Relaxed structures: Fm-3m PtSn2(110) on Pm-3m PrCd(110)

2 cells of PtSn2(110) on 3 of PrCd(110), with [001] along [1-11]; the film is strained by +3.3% and +3.3% in the plane and −3.4% along its normal. The learned potential PET-MAD placed the film on the substrate, for up to three pairs of terminations. DFT then relaxed up to 6 Å on each side of the interface, with the rest of the substrate held and the rest of the film rigid, and the same atoms of each slab alone.

The interface (15 Cd, 15 Pr, 12 Pt and 24 Sn atoms), relaxed in r2SCAN+rVV10:
66
Lattice="3.8496 5.4442 0 -7.6992 5.4442 0 0 0 38.4" pbc="T T F"
Pr -3.849 5.443 6.861
Pr 0 5.443 6.861
Pr -3.849 10.887 6.861
Cd -1.921 2.724 7.118
Cd -5.771 8.168 7.118
Cd -1.921 8.168 7.118
Cd -5.769 5.447 9.531
Cd -1.919 5.447 9.531
Cd 1.931 5.447 9.531
Pr -0.004 2.72 9.81
Pr -3.854 8.164 9.81
Pr -0.004 8.164 9.81
Pr 0 0 12.505
Cd -1.925 2.722 12.505
Cd 1.925 2.722 12.505
Pr -3.85 5.444 12.505
Pr 0 5.444 12.505
Cd -1.925 8.166 12.505
Pr -3.871 8.146 15.097
Pr -0.051 2.552 15.158
Cd -5.812 5.36 15.308
Cd -1.619 5.478 15.334
Pr -3.698 2.776 15.36
Cd 1.713 5.311 15.445
Cd 1.839 2.871 17.742
Cd -2.014 8.608 17.657
Pr -3.68 5.809 17.815
Cd -1.382 3.547 17.881
Pr -0.157 0.207 18.123
Pr 0.038 7.342 19.756
Sn 1.096 4.486 20.235
Sn -4.986 4.758 20.441
Sn -3.079 7.424 20.446
Sn -0.792 2.152 20.546
Pt -2.014 4.713 20.48
Pt -5.787 7.32 20.504
Pt -1.923 8.709 22.641
Sn -2.922 3.307 22.693
Sn -6.794 5.971 22.708
Sn -0.96 5.999 22.652
Pt 1.888 6.038 22.657
Sn -4.839 8.787 22.67
Sn -0.963 1.981 24.874
Sn 0.914 4.635 24.876
Sn -4.813 4.703 24.874
Pt -1.949 4.67 24.876
Pt -5.799 7.392 24.876
Sn -2.936 7.357 24.876
Sn -2.936 3.274 27.08
Sn -6.785 5.996 27.08
Pt 1.9 6.031 27.08
Sn -0.963 6.064 27.078
Sn -4.813 8.786 27.078
Pt -1.949 8.753 27.08
Pt -1.947 4.672 29.24
Pt -5.797 7.394 29.24
Sn -0.942 2.013 29.28
Sn 0.897 4.61 29.284
Sn -4.791 4.735 29.28
Sn -2.952 7.332 29.284
Pt 1.91 6.032 31.272
Pt -1.94 8.754 31.272
Sn -2.934 3.269 31.56
Sn -6.784 5.991 31.56
Sn -0.951 6.075 31.559
Sn -4.8 8.797 31.559

The strained slab of Fm-3m PtSn2(110) alone (12 Pt and 24 Sn atoms), relaxed in r2SCAN+rVV10:
36
Lattice="3.8496 5.4442 0 -7.6992 5.4442 0 0 0 25.6" pbc="T T F"
Sn -0.886 2.014 7.22
Sn -4.736 4.736 7.219
Sn 0.984 4.659 7.219
Sn -2.865 7.382 7.219
Pt -1.875 4.697 7.541
Pt -5.724 7.42 7.541
Sn -2.884 3.273 9.489
Sn -6.734 5.995 9.489
Sn -0.869 6.123 9.49
Sn -4.719 8.845 9.49
Pt 1.972 6.058 9.577
Pt -1.878 8.78 9.577
Sn -0.892 2.009 11.697
Sn -4.742 4.731 11.697
Pt -1.878 4.698 11.698
Sn 0.985 4.664 11.698
Pt -5.728 7.42 11.698
Sn -2.865 7.386 11.698
Sn -2.865 3.303 13.902
Sn -6.714 6.025 13.902
Sn -0.892 6.092 13.901
Pt 1.971 6.059 13.902
Sn -4.742 8.814 13.901
Pt -1.878 8.781 13.902
Sn -0.871 2.041 16.103
Sn 0.968 4.638 16.106
Pt -1.876 4.7 16.062
Sn -4.72 4.763 16.103
Pt -5.726 7.423 16.062
Sn -2.881 7.361 16.106
Pt 1.981 6.06 18.094
Pt -1.869 8.782 18.094
Sn -2.863 3.297 18.383
Sn -6.713 6.019 18.383
Sn -0.88 6.104 18.382
Sn -4.729 8.826 18.382
